Relaxed crystal structures

IrV3O9 (C2/c), relaxed in r2SCAN+U+rVV10:
{"group": "C2/c", "cell": {"a": 13.897, "b": 6.976, "c": 9.936, "beta": 125.9}, "sites": [["Ir", "4c", 0.25, 0.25, 0], ["V", "4e", 0, 0.4774, 0.25], ["V", "8f", 0.1233, 0.1012, 0.1832], ["O", "4a", 0, 0, 0], ["O", "8f", 0.0763, 0.3298, 0.1987], ["O", "8f", 0.1005, 0.3884, 0.9136], ["O", "8f", 0.161, 0.0367, 0.8449], ["O", "8f", 0.2368, 0.1244, 0.1681]]}

VOF3 (P-421m), relaxed in r2SCAN+U+rVV10:
{"group": "P-42_1m", "cell": {"a": 7.915, "c": 3.916}, "sites": [["V", "4e", 0.1393, 0.6393, 0.3347], ["O", "4e", 0.1303, 0.6303, 0.7374], ["F", "4e", 0.603, 0.103, 0.748], ["F", "8f", 0.3501, 0.6128, 0.2485]]}

V(O2)F3 (Cmcm), relaxed in r2SCAN+U+rVV10:
{"group": "Cmcm", "cell": {"a": 8.483, "b": 9.668, "c": 3.827}, "sites": [["V", "4c", 0, 0.1913, 0.25], ["F", "4c", 0, 0.8637, 0.25], ["F", "8g", 0.186, 0.1201, 0.25], ["O", "8f", 0, 0.3588, 0.0689]]}

VOF3 (Cmcm), relaxed in r2SCAN+U+rVV10:
{"group": "Cmcm", "cell": {"a": 7.846, "b": 8.714, "c": 3.786}, "sites": [["V", "4c", 0, 0.2005, 0.25], ["F", "4c", 0, 0.8453, 0.25], ["F", "8g", 0.2081, 0.131, 0.25], ["O", "4c", 0, 0.3778, 0.25]]}

VOF4 (P21/m), relaxed in r2SCAN+U+rVV10:
{"group": "P2_1/m", "cell": {"a": 7.018, "b": 6.418, "c": 6.992, "beta": 87.58}, "sites": [["V", "2e", 0.1697, 0.25, 0.3455], ["V", "2e", 0.2304, 0.75, 0.0812], ["O", "4f", 0.2549, 0.1412, 0.5565], ["F", "2e", 0.3536, 0.25, 0.1733], ["F", "2e", 0.9233, 0.25, 0.3592], ["F", "4f", 0.1386, 0.543, 0.2703], ["F", "4f", 0.2976, 0.5545, 0.9295], ["F", "2e", 0.9897, 0.75, 1.0223], ["F", "2e", 0.4316, 0.75, 0.2141]]}

VOF4 (P21/m), relaxed in r2SCAN:
{"group": "P2_1/m", "cell": {"a": 7.349, "b": 6.46, "c": 7.216, "beta": 87.29}, "sites": [["V", "2e", 0.1796, 0.25, 0.3512], ["V", "2e", 0.2334, 0.75, 0.0929], ["O", "4f", 0.248, 0.142, 0.5608], ["F", "2e", 0.3565, 0.25, 0.1856], ["F", "2e", 0.9461, 0.25, 0.3403], ["F", "4f", 0.1557, 0.5433, 0.2811], ["F", "4f", 0.2917, 0.5556, 0.943], ["F", "2e", 1.0019, 0.75, 0.05], ["F", "2e", 0.4326, 0.75, 0.2104]]}

V2OF9 (Cm), relaxed in r2SCAN+U+rVV10:
{"group": "Cm", "cell": {"a": 11.077, "b": 11.583, "c": 4.982, "beta": 92.64}, "sites": [["V", "2a", 0.047, 0, 0.0466], ["V", "4b", 0.8744, 0.248, 0.8248], ["V", "2a", 0.552, 0, 0.1716], ["O", "4b", 0.1764, 0.06, 0.2134], ["F", "2a", 0.0553, 0, 0.7029], ["F", "2a", 0.9152, 0, 0.2165], ["F", "4b", 0.0122, 0.1664, 0.0011], ["F", "4b", -0.0543, 0.3863, -0.014], ["F", "4b", 0.8245, 0.1182, 0.7029], ["F", "4b", 0.7597, 0.3294, 0.6854], ["F", "4b", -0.023, 0.2708, 0.5787], ["F", "4b", 0.8125, 0.233, 1.1359], ["F", "4b", 0.1344, 0.3907, 0.312], ["F", "2a", 0.6221, 0, 0.8674], ["F", "2a", 0.4392, 0, 0.4011]]}

V3(O2)F13 (C2), relaxed in r2SCAN+U+rVV10:
{"group": "C2", "cell": {"a": 13.543, "b": 4.987, "c": 8.972, "beta": 117.94}, "sites": [["V", "2a", 0, 0.105, 0], ["V", "4c", 0.1184, 0.8583, 0.7119], ["O", "4c", 0.0119, 0.4308, 0.9322], ["F", "4c", 0.1258, 0.9524, 0.1234], ["F", "4c", 0.0303, 0.011, 0.8127], ["F", "2b", 0, 0.0073, 0.5], ["F", "4c", 0.2122, 0.7455, 0.9071], ["F", "4c", 0.1862, 0.7369, 0.6074], ["F", "4c", 0.1715, 0.1795, 0.7344], ["F", "4c", 0.0249, 0.5956, 0.6628]]}

V2OF9 (P-1), relaxed in r2SCAN+U+rVV10:
{"group": "P-1", "cell": {"a": 8.526, "b": 8.05, "c": 5.052, "alpha": 90.59, "beta": 85.42, "gamma": 62.1}, "sites": [["V", "2i", 0.2052, 0.1813, 0.9725], ["V", "2i", 0.2583, 0.7178, 0.2376], ["O", "2i", 0.4322, 0.0678, 0.0763], ["F", "2i", 0.1706, 0.9678, 0.1272], ["F", "2i", 0.9694, 0.2622, 0.8932], ["F", "2i", 0.2054, 0.3731, 0.8301], ["F", "2i", 0.4429, 0.7204, 0.3353], ["F", "2i", 0.3101, 0.4935, 0.3184], ["F", "2i", 0.1362, 0.2794, 0.2938], ["F", "2i", 0.2872, 0.0298, 0.6912], ["F", "2i", 0.1178, 0.8197, 0.5225], ["F", "2i", 0.3357, 0.6516, 0.9048]]}

V3(O2)F13 (P21/m), relaxed in r2SCAN+U+rVV10:
{"group": "P2_1/m", "cell": {"a": 5.502, "b": 17.873, "c": 4.93, "beta": 88.47}, "sites": [["V", "2e", 0.1608, 0.25, 0.0841], ["V", "4f", 0.8332, 0.0869, 0.8569], ["O", "4f", 0.4102, 0.2111, 0.2514], ["F", "2e", 0.1902, 0.25, 0.7357], ["F", "2e", 0.8927, 0.25, 0.2696], ["F", "4f", 0.0928, 0.1426, 0.033], ["F", "2a", 0, 0, 0], ["F", "4f", 0.7129, 0.1701, 0.7547], ["F", "4f", 0.6207, 0.0303, 0.72], ["F", "4f", 0.0476, 0.0794, 0.5944], ["F", "4f", 0.698, 0.0892, 0.1783]]}

V3(O2)F13 (Pnma), relaxed in r2SCAN+U+rVV10:
{"group": "Pnma", "cell": {"a": 10.963, "b": 17.888, "c": 4.919}, "sites": [["V", "4c", 0.0816, 0.25, 0.0807], ["V", "8d", 0.9171, 0.0866, 0.847], ["O", "8d", 0.2074, 0.2111, 0.2525], ["F", "4c", 0.0951, 0.25, 0.732], ["F", "4c", 0.9478, 0.25, 0.2612], ["F", "8d", 0.0469, 0.1427, 0.0301], ["F", "4a", 0, 0, 0], ["F", "8d", 0.8576, 0.1697, 0.7387], ["F", "8d", 0.8108, 0.0304, 0.6997], ["F", "8d", 0.0256, 0.0783, 0.5925], ["F", "8d", 0.8486, 0.0892, 0.1641]]}

V3(O2)F13 (P-1), relaxed in r2SCAN+U+rVV10:
{"group": "P-1", "cell": {"a": 11.664, "b": 8.342, "c": 5.153, "alpha": 78.56, "beta": 81.76, "gamma": 94.76}, "sites": [["V", "2i", 0.4703, 0.6446, 0.6486], ["V", "2i", 0.1056, 0.2948, -0.1501], ["V", "2i", 0.1871, 0.9045, 0.2134], ["O", "2i", 0.4473, 0.8455, 0.5072], ["O", "2i", 0.551, 0.7985, 0.3817], ["F", "2i", 0.4065, 0.4989, 0.4547], ["F", "2i", 0.3313, 0.6212, 0.8411], ["F", "2i", 0.5424, 0.6546, -0.0837], ["F", "2i", 0.2513, 0.3012, -0.1315], ["F", "2i", 0.0922, 0.0754, 0.1146], ["F", "2i", 0.9413, 0.2419, 0.8856], ["F", "2i", 0.1095, 0.4751, 0.6266], ["F", "2i", 0.288, 1.0413, 0.2844], ["F", "2i", 0.2574, 0.7337, 0.29], ["F", "2i", 0.0717, 0.3713, 0.1367], ["F", "2i", 0.1151, 0.1714, 0.6166], ["F", "2i", 0.0953, 0.8603, 0.5172], ["F", "2i", 0.2392, 0.9356, 0.8723]]}
